Relaxed structures: Pm-3m BaNbO3(100) on Fm-3m Au(100)

1 cell of BaNbO3(100) on 2 of Au(100), with [001] along [001]; the film is strained by +0.6% and +0.6% in the plane and −0.1% along its normal. The learned potential PET-MAD placed the film on the substrate, for up to three pairs of terminations. DFT then relaxed up to 6 Å on each side of the interface, with the rest of the substrate held and the rest of the film rigid, and the same atoms of each slab alone.

The interface (12 Au, 3 Ba, 3 Nb and 9 O atoms), relaxed in r2SCAN+rVV10:
27
Lattice="2.9074 2.9074 0 -2.9074 2.9074 0 0 0 38.4" pbc="T T F"
Au -1.451 4.355 7.417
Au 1.456 4.355 7.417
Au 0.001 2.9 9.454
Au 0.001 5.807 9.454
Au -1.447 1.457 11.522
Au -1.447 4.364 11.522
Au -2.9 2.914 13.548
Au 0.008 2.914 13.548
Au -1.445 1.462 15.575
Au 1.462 1.462 15.582
Au 0.009 0.01 17.658
Au 0.009 2.918 17.658
Ba -1.444 1.466 20.536
O 1.459 1.459 20.867
Nb 1.461 1.463 22.734
O 0.006 0.007 22.81
O 0.007 2.915 22.81
Ba -1.447 1.462 24.8
O 1.46 1.461 24.824
O 0.006 0.006 26.866
Nb 1.46 1.461 26.861
O 0.006 2.915 26.864
O 1.46 1.459 28.915
Ba -1.452 1.461 28.966
Nb 1.454 1.462 30.845
O 0.003 0.007 30.912
O 0.006 2.919 30.909

The strained slab of Pm-3m BaNbO3(100) alone (3 Ba, 3 Nb and 9 O atoms), relaxed in r2SCAN+rVV10:
15
Lattice="2.9074 2.9074 0 -2.9074 2.9074 0 0 0 24" pbc="T T F"
Ba -1.444 1.461 7.035
O -1.446 4.366 6.966
O -2.899 2.913 8.932
O 0.009 2.914 8.932
Nb -1.445 4.367 8.934
Ba -1.445 1.46 11.046
O -1.445 4.367 10.953
O -2.898 2.913 13.026
O 0.009 2.914 13.024
Nb -1.444 4.367 13.021
Ba -1.449 1.46 15.125
O -1.445 4.366 15.075
Nb 1.456 1.461 17.004
O 0.005 0.007 17.072
O 0.008 2.918 17.068

The interface (12 Au, 3 Ba, 3 Nb and 9 O atoms), relaxed in r2SCAN+rVV10:
27
Lattice="2.9074 2.9074 0 -2.9074 2.9074 0 0 0 38.4" pbc="T T F"
Au -1.451 4.355 7.631
Au 1.456 4.355 7.631
Au 0.001 2.9 9.668
Au 0.001 5.807 9.668
Au -1.447 1.457 11.736
Au -1.447 4.364 11.736
Au 0.002 0.007 13.775
Au 0.005 2.914 13.76
Au -1.452 1.47 15.803
Au 1.455 1.457 15.803
Au 0.001 2.92 17.894
Au 2.893 2.92 17.858
Nb 0.646 2.941 20.558
O -1.011 1.456 20.662
O -1.01 4.425 20.662
Ba -2.39 2.941 22.549
O 0.435 2.94 22.571
O -0.982 1.485 24.625
Nb 0.471 2.941 24.6
O -0.981 4.396 24.625
Ba -2.437 2.94 26.614
O 0.472 2.941 26.651
O -0.982 1.487 28.695
Nb 0.471 2.943 28.696
O -0.982 4.397 28.694
Ba -2.43 2.946 30.601
O 0.467 2.937 30.699

The strained slab of Pm-3m BaNbO3(100) alone (3 Ba, 3 Nb and 9 O atoms), relaxed in r2SCAN+rVV10:
15
Lattice="2.9074 2.9074 0 -2.9074 2.9074 0 0 0 24" pbc="T T F"
O -0.993 1.488 6.938
O -0.992 4.396 6.937
Nb 0.46 2.943 7.011
Ba -2.447 2.942 8.892
O 0.461 2.941 8.932
O -0.993 1.488 10.978
Nb 0.461 2.941 10.969
O -0.993 4.395 10.978
Ba -2.447 2.94 12.988
O 0.462 2.941 13.025
O -0.992 1.487 15.069
Nb 0.461 2.943 15.07
O -0.991 4.397 15.068
Ba -2.44 2.946 16.975
O 0.457 2.937 17.073
